Relaxed structures: P4/nmm ZrSiSe(001) on Fm-3m SrO(100)

1 cell of ZrSiSe(001) on 1 of SrO(100), with [010] along [011]; the film is strained by +0.9% and +0.9% in the plane and −1.0% along its normal. The learned potential PET-MAD placed the film on the substrate, for up to three pairs of terminations. DFT then relaxed up to 6 Å on each side of the interface, with the rest of the substrate held and the rest of the film rigid, and the same atoms of each slab alone.

The interface (7 O, 4 Se, 4 Si, 7 Sr and 4 Zr atoms), relaxed in r2SCAN+rVV10:
26
Lattice="3.6408 0 0 0 3.6408 0 0 0 48" pbc="T T F"
Sr 3.64 0 7.187
O 1.819 1.816 7.258
O 3.639 0.001 9.738
Sr 1.821 1.822 9.737
Sr 0 0 12.318
O 1.82 1.82 12.318
O 0 0 14.893
Sr 1.82 1.82 14.893
Sr 0 0 17.467
O 1.82 1.82 17.467
Sr 1.831 1.821 20.043
O 0.012 0.001 20.06
O 1.85 1.822 22.532
Sr 0.019 0.001 22.612
Se 0.273 0.025 25.856
Zr 2.097 1.845 26.928
Si 2.1 0.025 29.069
Si 0.279 1.846 29.069
Zr 0.281 0.025 31.215
Se 2.101 1.845 32.229
Se 0.282 0.024 34.356
Zr 2.103 1.845 35.368
Si 2.1 0.023 37.515
Si 0.28 1.845 37.517
Zr 0.282 0.025 39.657
Se 2.103 1.845 40.768

The strained slab of P4/nmm ZrSiSe(001) alone (4 Se, 4 Si and 4 Zr atoms), relaxed in r2SCAN+rVV10:
12
Lattice="3.6408 0 0 0 3.6408 0 0 0 28" pbc="T T F"
Se 0.314 0.03 6.538
Zr 2.134 1.85 7.635
Si 2.134 0.029 9.778
Si 0.314 1.849 9.778
Zr 0.314 0.029 11.926
Se 2.134 1.849 12.939
Se 0.316 0.028 15.066
Zr 2.136 1.848 16.079
Si 2.134 0.027 18.226
Si 0.313 1.849 18.227
Zr 0.316 0.028 20.367
Se 2.137 1.849 21.478
